Relaxed point defects in ZnCd3S4 (I-42m)

Each is one defect in a periodic cell, named by the atoms that it adds and removes. Nearby atoms may have rearranged, and its site needn't be the most stable one. Unless it was free, the lattice is the bulk crystal's, which may come from another functional.

One Zn vacancy (Cd24S32Zn7), relaxed in r2SCAN+rVV10:
63
Lattice="-11.4655 0 0 0 -11.4655 0 17.1982 17.1982 11.4192" pbc="T T T"
Zn 0 -5.733 0.098
Zn -5.733 0 0.098
S -7.065 -7.065 1.388
S -1.346 -7.138 1.36
S -4.401 -4.401 1.388
S 1.346 -4.328 1.36
S -7.138 -1.346 1.36
S -4.328 1.346 1.36
S -0.747 -0.747 1.477
S 0.747 0.747 1.477
Cd -2.83 -5.767 2.858
Cd 2.83 -5.699 2.858
Cd -5.767 -2.83 2.858
Cd 0.07 -2.743 2.878
Cd 2.743 -0.07 2.878
Cd -2.743 0.07 2.878
Cd -0.07 2.743 2.878
Cd -5.699 2.83 2.858
S -1.5 -4.153 4.278
S -4.153 -1.5 4.278
S 4.153 1.5 4.278
S 1.5 4.153 4.278
S 4.223 -4.223 4.359
S -4.223 4.223 4.359
S 1.542 -1.542 4.521
S -1.542 1.542 4.521
Cd 5.733 0 5.614
Cd 0 5.733 5.614
Zn -2.859 -2.859 5.684
Zn 2.859 2.859 5.684
Cd 5.733 5.733 5.741
Cd 0 0 5.809
Zn 8.552 2.913 5.778
Zn 2.913 8.552 5.778
S 7.187 1.516 7.041
S 4.193 4.193 7.039
S 9.95 4.279 7.041
S 1.516 7.187 7.041
S 7.272 7.272 7.039
S 4.279 9.95 7.041
S 1.545 1.545 7.105
S 9.921 9.921 7.105
Cd 11.428 2.91 8.537
Cd 11.503 8.555 8.537
Cd 2.91 11.428 8.537
Cd 8.555 11.503 8.537
Cd 5.782 2.956 8.59
Cd 8.509 5.683 8.59
Cd 2.956 5.782 8.59
Cd 5.683 8.509 8.59
S 12.805 10.126 10.048
S 10.126 12.805 10.048
S 7.027 4.438 10.096
S 12.797 4.435 10.071
S 4.438 7.027 10.096
S 10.134 7.031 10.071
S 7.031 10.134 10.071
S 4.435 12.797 10.071
Cd 8.846 8.846 11.11
Cd 14.085 14.085 11.11
Cd 14.381 8.55 11.292
Cd 8.55 14.381 11.292
Zn 11.465 11.465 11.409
